Relaxed structures: amorphous Al71Si22Hf7 oxide

A learned potential made each cell by melting and quenching, and DFT then relaxed it at 0 K.

A cell of the glass, with its volume free (Al26Hf3O61Si8), relaxed in r2SCAN+rVV10:
98
Lattice="10.5055 0 0 0 10.5055 0 0 0 10.5055" pbc="T T T"
O 5.152 7.067 0.043
O 8.935 6.566 0.055
O 7.541 3.648 0.174
O 0.625 8.886 0.397
Al 9.909 10.276 0.565
O 4.234 1.041 1.158
Hf 10.301 7.246 1.318
O 3.666 8.786 1.448
Al 2.548 2.345 1.649
O 3.686 3.819 1.68
O 0.551 5.408 1.69
O 6.871 9.771 1.671
Al 5.974 0.786 1.812
Al 7.475 3.63 1.856
O 9.817 0.587 2.162
O 8.993 8.24 2.334
O 2.112 0.766 2.403
O 6.15 4.623 2.423
Al 3.591 10.331 2.411
O 7.147 1.92 2.523
O 9.06 3.817 2.504
O 1.06 2.88 2.592
Si 0.078 4.22 2.669
Si 4.6 4.735 2.742
O 3.954 6.199 2.703
Al 3.118 7.637 2.713
O 1.349 7.768 2.832
Si 7.553 8.841 2.795
O 5.034 0.128 3.347
Al 8.463 1.024 3.282
Al 0.576 1.227 3.346
O 6.587 7.753 3.44
O 3.211 9.012 3.929
O 8.01 9.922 4.016
O 4.275 4.083 4.186
O 0.277 4.629 4.245
Al 1.378 8.858 4.209
O 9.589 1.796 4.427
O 8.584 6.093 4.448
O 0.992 0.021 4.604
Al 7.072 6.846 4.821
Al 4.498 9.992 5.009
Si 9.617 5.179 5.195
Si 4.878 4.556 5.607
O 5.831 5.875 5.554
O 0.589 8.346 5.648
O 4.29 1.156 5.678
O 7.163 1.015 5.789
O 5.827 9.192 5.864
Al 7.676 9.766 5.864
O 5.995 3.468 6.111
O 8.745 4.006 6.061
O 7.651 7.865 6.215
Hf 8.882 1.854 6.383
Al 0.666 10.111 6.409
O 10.477 5.721 6.49
O 3.338 9.497 6.524
O 9.39 10.425 6.523
Al 5.767 1.751 6.591
O 3.665 4.585 6.629
O 1.624 1.144 7.021
Al 0.499 7.428 7.14
Al 3.381 0.649 7.183
Al 7.263 4.216 7.316
Si 6.381 8.253 7.312
O 2.166 6.813 7.425
Al 10.163 4.403 7.715
Al 3.169 8.221 7.702
O 4.893 7.538 7.762
O 7.341 2.489 7.889
O 10.014 2.619 7.906
Al 2.688 5.214 7.864
O 1.175 9.137 7.899
O 6.997 9.636 7.949
O 4.921 1.111 7.998
O 1.321 4.211 8.32
O 8.645 5.09 8.325
O 9.738 7.453 8.293
O 6.109 4.676 8.539
O 7.049 7.137 8.606
Hf 1.252 2.075 8.832
Al 5.402 6.191 9.037
Si 8.584 6.626 8.998
O 2.85 0.545 9.145
O 3.659 5.365 9.337
Al 6.537 2.934 9.529
O 3.007 8.446 9.506
Al 1.571 9.671 9.549
Al 7.018 10.082 9.694
Al 4.598 1.008 9.791
O 4.747 2.844 9.792
O 0.441 0.66 9.929
O 5.218 9.658 9.952
O 8.589 9.742 10.189
O 6.452 1.173 10.303
Al 3.604 3.966 10.376
O 2.175 2.885 10.49
Si 4.34 8.417 10.486

A cell of the glass, with its volume free (Al28Hf2O64Si9), relaxed in r2SCAN+rVV10:
103
Lattice="10.473 0 0 0 10.473 0 0 0 10.473" pbc="T T T"
O 0.887 7.772 0.133
O 2.616 2.804 0.182
O 4.123 7.492 0.263
Al 7.972 6.179 0.756
Al 1.053 2.372 1.019
O 5.537 3.794 1.011
O 8.574 1.982 1.311
Al 6.87 2.532 1.255
Al 9.386 0.405 1.442
O 5.807 1.142 1.469
O 0.136 3.703 1.632
O 3.271 4.988 1.553
O 2.418 8.743 1.713
O 10.444 6.298 1.765
Al 3.986 8.003 1.941
O 0.585 0.915 1.97
Al 0.838 7.871 1.958
O 7.578 7.28 2.13
O 7.753 9.981 2.065
Si 4.568 4.295 2.17
O 5.333 9.023 2.193
O 9.911 9.006 2.166
O 8.299 4.922 2.339
Si 6.127 10.359 2.354
Si 9.974 4.916 2.47
Si 8.421 8.515 2.607
O 6.819 2.952 3.185
O 5.395 5.296 3.226
O 4.233 3.031 3.277
O 1.734 2.42 3.444
Si 1.161 0.865 3.535
Al 7.097 4.645 3.594
O 3.673 7.457 3.597
O 1.151 7.547 3.8
O 2.335 10.317 3.905
O 5.981 0.285 3.986
O 10.329 4.957 4.027
Al 5.695 2.062 4.208
Si 2.859 3.274 4.24
O 8.382 8.641 4.214
O 2.678 4.915 4.287
Al 2.493 8.63 4.312
O 10.318 0.503 4.367
Al 4.417 6.168 4.539
Al 1.146 5.937 4.631
O 5.722 7.304 5.093
Al 9.535 9.678 5.145
O 7.147 4.901 5.346
Hf 6.604 9.042 5.443
O 3.305 2.536 5.571
O 5.938 2.593 5.821
O 8.109 10.366 5.929
O 0.7 2.73 6.061
O 2.81 8.539 6.059
O 4.522 5.503 6.18
O 10.322 8.542 6.203
O 1.156 6.264 6.325
Si 7.002 3.615 6.43
O 8.402 2.806 6.453
Al 6.259 6.214 6.578
O 7.617 7.39 6.65
Al 2.237 2.797 6.907
O 5.424 9.605 6.881
Si 9.915 2.747 7.046
Al 1.346 7.994 7.141
Al 9.155 7.769 7.347
Al 4.076 8.456 7.368
Al 8.291 0.388 7.588
O 2.418 4.41 7.558
O 6.573 4.566 7.717
O 9.856 1.221 7.758
Al 3.72 5.653 7.775
Al 0.85 5.277 7.898
O 10.085 4.005 8.017
O 5.217 7.05 7.97
O 2.148 1.673 8.228
O 2.742 7.234 8.177
O 8.701 9.233 8.161
O 10.286 6.778 8.276
O 1.194 9.385 8.405
O 6.973 0.907 8.471
Al 5.557 10.458 8.8
O 4.089 9.369 8.884
Al 0.434 0.497 9.126
O 4.281 4.783 9.282
O 4.562 1.378 9.403
Si 3.01 1.529 9.602
Al 6.071 4.411 9.599
O 1.345 5.312 9.723
Al 5.574 7.504 9.719
O 6.493 9.043 9.793
Al 8.294 9.065 9.827
O 0.068 2.147 10.047
Hf 2.455 8.761 9.988
O 7.357 3.248 10.08
Al 10.342 6.415 10.133
O 2.077 0.352 10.299
Al 2.827 4.616 10.342
O 6.487 6.05 10.25
O 8.789 7.497 10.346
O 9.529 10.275 10.275
Al 9.145 3.252 10.428
O 9.145 5.055 10.395

A cell of the glass, with its volume free (Al26Hf3O61Si8), relaxed in r2SCAN+rVV10:
98
Lattice="10.3535 0 0 0 10.3535 0 0 0 10.3535" pbc="T T T"
O 0.228 2.348 0.087
Al 1.118 9.725 0.139
O 9.465 4.681 0.421
O 6.534 4.574 0.467
O 9.837 9.445 0.642
O 8.289 7.417 0.716
O 4.774 0.366 0.751
Al 7.963 5.593 0.889
Si 5.595 9.312 1.033
Si 4.976 4.5 1.088
O 2.193 6.34 1.082
O 7.174 9.726 1.093
Si 10.227 3.47 1.22
O 1.766 0.386 1.412
Al 3.388 1.33 1.389
Si 8.538 8.922 1.377
O 1.292 3.958 1.907
O 4.549 3.023 1.967
O 5.017 5.797 2.02
O 9.139 2.89 2.206
Si 1.677 5.532 2.33
O 5.2 8.76 2.536
O 7.958 5.831 2.688
O 0.345 6.167 2.935
O 8.871 8.608 2.934
Al 1.596 0.313 3.198
O 3.33 0.697 3.155
Al 4.443 6.981 3.198
Al 9.218 6.877 3.309
O 6.614 3.641 3.385
Si 5.308 2.728 3.503
O 2.889 5.661 3.47
O 5.788 1.161 3.604
Al 9.177 2.15 3.731
Al 4.61 9.977 3.786
O 0.499 1.479 3.855
Al 6.804 5.273 3.916
O 3.423 8.248 4.016
O 8.283 0.706 4.107
O 1.059 9.212 4.146
O 5.684 6.559 4.394
O 4.423 3.187 4.748
O 9.127 7.268 4.977
Hf 9.316 9.442 4.97
O 9.424 3.241 5.123
Si 2.155 8.327 5.057
Al 6.779 0.765 5.212
Al 2.65 5.399 5.206
O 1.53 6.821 5.479
O 5.096 10.138 5.472
O 2.004 3.843 5.582
O 7.248 5.147 5.646
O 2.523 1.307 5.888
Hf 0.761 2.221 5.867
O 7.603 9.652 6.006
Al 3.519 2.842 6.228
O 4.024 5.782 6.205
O 10.045 0.516 6.306
O 7.239 2.149 6.281
Al 8.379 3.99 6.349
Al 5.839 6.236 6.255
Al 10.224 6.817 6.273
O 2.637 9.053 6.351
Al 3.703 0.068 6.624
O 10.23 8.498 6.75
O 9.758 5.31 7.018
O 4.475 1.663 7.177
O 5.95 7.702 7.192
Al 6.861 9.091 7.513
O 3.315 3.775 7.816
Al 9.763 9.855 7.795
O 0.693 2.619 7.887
O 5.784 5.174 7.872
Al 7.441 1.84 8.021
Al 4.063 5.357 7.959
O 8.327 3.602 8.127
O 6.485 0.272 8.307
O 3.923 9.866 8.36
O 8.382 8.816 8.462
O 8.944 1.08 8.611
O 3.222 6.705 8.691
Al 9.879 5.045 8.843
O 0.763 0.167 8.933
Hf 4.828 1.238 9.047
Si 0.052 1.672 9
Al 6.864 4.381 8.976
O 6.255 2.664 9.119
O 8.04 5.81 9.241
O 0.045 6.862 9.17
Al 3.748 8.334 9.18
Al 8.758 7.405 9.34
Al 2.61 3.616 9.422
O 1.295 4.786 9.357
Al 1.739 6.607 9.769
O 2.161 8.45 10.016
O 3.107 2.041 10.099
O 3.986 4.515 10.183
O 5.166 8.279 10.249

A cell of the glass, with its volume free (Al26Hf3O61Si8), relaxed in r2SCAN+rVV10:
98
Lattice="10.486 0 0 0 10.486 0 0 0 10.486" pbc="T T T"
O 8.525 4.04 0.142
Al 5.125 9.907 0.372
O 2.453 6.956 0.54
Si 8.038 9.222 0.463
Al 10.275 3.85 0.721
Al 1.248 1.052 0.884
Al 4.852 2.083 1.02
O 5.061 7.972 1.126
O 6.559 2.83 1.163
O 7.847 7.739 1.248
O 2.833 1.636 1.315
O 0.877 5.145 1.286
O 0.112 7.74 1.304
O 8.732 10.162 1.532
O 5.121 0.425 1.841
O 5.975 5.34 2.211
Al 1.907 6.317 2.152
Al 6.25 7.291 2.228
O 9.698 3.221 2.316
Hf 7.8 4.073 2.322
Al 9.258 7.336 2.335
O 0.482 0.767 2.468
O 4.36 3.128 2.513
O 3.39 5.588 2.676
O 8.613 5.825 2.812
Si 4.634 4.673 2.943
Al 3.003 2.037 3.007
Al 9.594 10.213 2.993
O 6.485 8.941 3.166
Al 5.229 0.027 3.515
Al 10.444 2.205 3.559
O 9.66 8.545 3.667
O 1.483 6.861 3.812
O 1.668 2.726 3.896
O 3.747 0.887 4.03
O 9.031 1.044 4.032
O 7.4 3.14 3.965
O 5.92 6.856 4.177
O 6.481 0.676 4.518
O 4.772 4.478 4.607
Si 6.026 8.424 4.642
Si 7.643 1.709 4.693
Al 0.589 8.166 4.708
O 4.58 9.187 4.726
O 1.533 9.593 4.8
O 10.373 2.694 5.361
Al 2.185 6.185 5.397
Al 5.269 5.935 5.533
Si 1.469 2.991 5.747
O 2.283 4.428 5.662
Hf 3.093 10.292 5.762
Al 3.994 3.49 5.966
O 3.752 6.623 5.955
O 6.817 8.508 5.994
O 2.815 2.029 6.089
O 0.715 6.992 6.136
O 8.027 2.167 6.214
O 5.494 2.647 6.324
O 6.454 5.296 6.708
Al 6.967 3.444 7.01
Al 9.625 2.455 7.071
O 9.712 8.952 7.182
O 4.824 10.479 7.253
O 0.866 3.089 7.404
O 2.219 9.721 7.431
Al 6.214 9.335 7.459
Al 10.263 7.375 7.598
O 3.964 3.86 7.763
O 8.693 3.852 7.796
O 7.522 10.373 7.874
Al 6.912 6.472 8.023
O 9.858 1.002 8.055
O 8.795 6.422 8.112
Si 9.056 10.094 8.107
Hf 4.79 1.781 8.183
O 6.06 7.881 8.374
O 6.544 2.756 8.607
O 2.755 1.548 8.88
Al 1.57 2.851 8.99
Si 8.786 4.94 9.049
Al 2.578 10.235 9.014
O 0.759 7.362 9.094
Si 3.877 4.638 9.19
O 4.273 6.163 9.232
O 7.095 5.272 9.331
O 2.279 4.466 9.516
O 10.361 4.923 9.515
O 9.214 9.223 9.695
O 3.778 9.217 9.844
O 5.003 1.07 10.022
Al 6.631 3.664 10.098
Al 1.264 5.899 10.113
O 4.739 3.721 10.228
Al 3.984 7.505 10.312
Al 0.364 8.603 10.313
O 6.72 9.675 10.291
O 1.282 10.106 10.303
O 0.596 2.444 10.442

A cell of the glass, with its volume free (Al28Hf2O64Si9), relaxed in r2SCAN+rVV10:
103
Lattice="10.5631 0 0 0 10.5631 0 0 0 10.5631" pbc="T T T"
Al 2.41 4.792 0.09
O 2.451 1.041 0.179
Al 3.705 10.35 0.157
Al 10.497 8.82 0.391
O 5.132 0.727 0.638
Al 2.294 7.637 0.713
Al 0.792 1.298 0.79
O 6.75 5.385 0.942
O 8.872 8.177 0.891
O 10.224 10.452 0.951
Al 8.283 6.36 1.17
O 3.641 8.868 1.177
O 2.064 3.566 1.306
O 3.08 6.204 1.344
Si 7.439 8.917 1.254
O 10.026 2.356 1.403
Al 8.827 0.971 1.522
O 0.789 7.875 1.619
O 6.515 2.371 1.82
O 7.526 10.392 1.923
O 6.937 7.636 2.121
Al 5.683 0.813 2.379
Al 3.031 3 2.587
O 4.429 4.138 2.734
O 9.169 6.061 2.668
O 1.283 1.307 2.791
O 3.759 1.411 2.921
Al 4.181 8.849 2.903
Al 6.097 3.623 3.016
Al 0.013 7.132 3.042
Al 10.405 2.414 3.082
O 5.42 9.931 3.245
Hf 3.291 5.734 3.312
O 9.076 1.257 3.437
O 1.315 5.981 3.374
O 4.707 7.209 3.478
Si 2.521 0.545 3.607
O 6.941 5.053 3.636
Al 6.463 6.831 3.605
O 2.682 9.533 3.592
O 10.055 3.838 3.947
O 9.915 8.512 3.875
O 2.257 3.647 4.108
Al 8.749 5.138 4.2
O 5.885 2.429 4.305
Al 0.82 4.854 4.697
O 7.663 7.26 4.809
Si 8.781 0.723 4.971
Si 8.769 8.448 4.981
O 8.007 9.874 5.027
O 10.125 6.088 5.117
O 2.286 1.083 5.151
O 3.015 6.097 5.294
O 10.218 0.544 5.674
O 7.956 1.78 5.818
Si 5.44 2.295 5.829
Al 2.373 2.86 5.806
O 8.423 4.638 5.936
O 4.06 3.202 6.155
O 1.056 3.987 6.25
Al 1.155 0.518 6.432
O 5.055 0.833 6.373
O 9.4 8.113 6.501
O 5.273 6.525 6.622
Al 9.183 6.151 6.661
Si 3.61 6.481 6.733
Al 8.066 3.194 6.778
O 6.278 3.208 6.995
O 1.716 1.889 7.36
O 3.018 7.808 7.402
O 1.047 9.711 7.525
O 3.291 5.249 7.735
O 7.84 6.403 7.721
Si 6.362 6.955 7.792
Al 9.961 9.068 7.839
Al 0.435 3.838 7.902
O 6.374 8.563 7.872
O 9.36 2.879 7.997
O 10.373 5.569 7.998
Al 4.751 0.697 8.067
Hf 4.645 3.925 8.148
Al 2.401 8.985 8.452
O 8.837 10.29 8.468
O 3.898 2.151 8.707
O 6.296 0.778 8.859
Al 7.103 9.766 8.888
O 3.737 10.074 8.894
O 5.758 5.957 9.022
Al 9.286 1.424 9.095
Al 2.101 1.993 9.158
O 1.634 3.734 9.241
O 10.157 7.945 9.214
Si 10.426 6.31 9.48
O 0.392 1.433 9.56
O 6.243 3.472 9.689
O 1.392 6.221 10.089
O 1.733 8.875 10.075
O 4.18 4.565 10.244
Si 5.8 4.944 10.326
O 8.157 1.456 10.448
O 9.315 5.737 10.448
O 6.711 9.046 10.41
Al 6.403 1.827 10.456

A cell of the glass, with its volume free (Al28Hf3O64Si8), relaxed in r2SCAN+rVV10:
103
Lattice="10.408 0 0 0 10.408 0 0 0 10.408" pbc="T T T"
O 7.917 0.97 0.248
Si 6.362 1.495 0.204
Al 0.1 8.081 0.278
O 10.178 9.81 0.542
Al 3.185 8.844 0.635
O 2.513 0.275 0.797
O 0.851 6.465 0.787
O 3.714 2.981 0.944
Al 2.446 5.802 0.905
Al 6.922 4.156 1.113
O 3.57 7.07 1.141
Si 9.111 0.458 1.2
O 8.62 4.581 1.333
O 9.083 7.413 1.306
Al 9.798 5.83 1.542
O 5.577 1.201 1.584
Al 7.584 8.335 1.631
O 5.941 5.392 1.87
O 9.906 1.612 1.962
O 5.842 8.301 2.121
Al 4.946 6.774 2.199
O 2.511 4.784 2.326
O 8.362 9.873 2.293
Si 3.139 3.312 2.417
O 3.464 9.152 2.393
Al 2.6 0.328 2.538
O 7.085 3.211 2.66
O 2.038 2.16 2.783
Al 8.804 3.912 3.078
O 10.284 5.107 3.063
Al 5.891 1.831 3.251
Al 4.947 9.555 3.299
O 4.466 3.218 3.376
Al 0.425 1.62 3.491
O 1.092 10.201 3.452
O 7.815 7.947 3.611
O 6.357 0.163 3.673
O 3.828 0.646 3.868
O 4.597 6.151 3.897
Al 7.82 9.692 4.044
Hf 5.92 4.524 4.113
O 7.887 5.279 4.05
O 9.515 2.702 4.173
Al 0.748 5.676 4.493
O 1.978 7.049 4.616
Si 8.218 6.781 4.658
O 6.427 2.607 4.842
O 4.854 8.579 4.801
O 9.859 6.963 4.871
Al 3.744 7.201 5.039
Hf 0.818 8.794 4.971
O 9.377 9.763 5.133
O 1.109 1.625 5.231
Al 2.774 0.857 5.294
O 1.107 4.193 5.313
O 2.451 9.607 5.817
O 7.109 9.813 5.845
Al 10.099 2.8 5.878
O 7.209 7.029 5.883
O 5.895 4.792 6.158
Al 5.701 8.862 6.35
O 3.42 2.007 6.433
Al 7.293 2.578 6.356
Al 2.188 3.341 6.442
O 8.687 1.396 6.547
O 8.618 3.813 6.526
Si 8.538 10.185 6.547
O 4.023 7.276 6.814
O 3.287 4.57 7.02
O 0.762 8.418 7.023
O 10.4 5.77 7.268
Al 6.384 6.22 7.29
O 4.656 9.976 7.264
O 5.927 2.365 7.431
O 0.747 2.905 7.422
Al 4.957 3.876 7.502
Al 9.049 4.847 7.896
Si 0.535 7.087 7.943
O 6.334 8.098 7.907
Hf 2.841 8.96 7.868
O 8.697 9.347 7.863
Al 4.416 1.235 7.964
Al 3.522 5.928 8.146
O 7.866 6.095 8.299
O 5.219 5.452 8.426
O 2.088 6.909 8.394
O 2.593 0.388 8.542
Al 8.099 7.889 8.713
O 3.989 2.816 8.777
Si 0.255 2.71 8.99
O 9.871 7.491 9.131
O 9.503 3.792 9.196
O 0.006 1.166 9.256
Al 5.8 9.179 9.288
O 5.642 0.568 9.421
O 4.171 8.657 9.562
O 3.059 5.039 9.822
Al 1.309 0.188 9.922
Si 3.088 3.402 9.95
O 1.53 3.034 9.958
O 1.666 8.751 9.954
O 7.226 8.518 10.21
O 6.422 3.081 10.282
